Relaxed crystal structures

LiSiB (F-43m), relaxed in r2SCAN:
{"group": "F-43m", "cell": {"a": 5.112}, "sites": [["Li", "4a", 0, 0, 0], ["B", "4b", 0.5, 0.5, 0.5], ["Si", "4c", 0.25, 0.25, 0.25]]}

PrCrB4 (Pbam), relaxed in r2SCAN:
{"group": "Pbam", "cell": {"a": 6.086, "b": 11.776, "c": 3.589}, "sites": [["Pr", "4g", 0.1216, 0.1517, 0], ["Cr", "4g", 0.1241, 0.418, 0], ["B", "4h", 0.0249, 0.6874, 0.5], ["B", "4h", 0.1109, 0.545, 0.5], ["B", "4h", 0.1432, 0.9671, 0.5], ["B", "4h", 0.2241, 0.8178, 0.5]]}

TmCrB4 (Pbam), relaxed in r2SCAN:
{"group": "Pbam", "cell": {"a": 5.895, "b": 11.393, "c": 3.414}, "sites": [["Tm", "4g", 0.1245, 0.1511, 0], ["Cr", "4g", 0.1269, 0.4171, 0], ["B", "4h", 0.0247, 0.692, 0.5], ["B", "4h", 0.1138, 0.5471, 0.5], ["B", "4h", 0.1363, 0.968, 0.5], ["B", "4h", 0.2161, 0.815, 0.5]]}

TbMoB4 (Pbam), relaxed in r2SCAN:
{"group": "Pbam", "cell": {"a": 6.03, "b": 11.652, "c": 3.632}, "sites": [["Tb", "4g", 0.1269, 0.1497, 0], ["Mo", "4g", 0.1283, 0.4171, 0], ["B", "4h", 0.0244, 0.6931, 0.5], ["B", "4h", 0.1138, 0.5472, 0.5], ["B", "4h", 0.1341, 0.9682, 0.5], ["B", "4h", 0.2147, 0.8142, 0.5]]}

ThOs4B4 (P42/n), relaxed in r2SCAN:
{"group": "P4_2/n", "origin": 2, "cell": {"a": 7.601, "c": 3.995}, "sites": [["Th", "2a", 0.25, 0.25, 0.25], ["Os", "8g", 0.1048, 0.6434, 0.141], ["B", "8g", 0.0307, 0.9131, 0.1407]]}
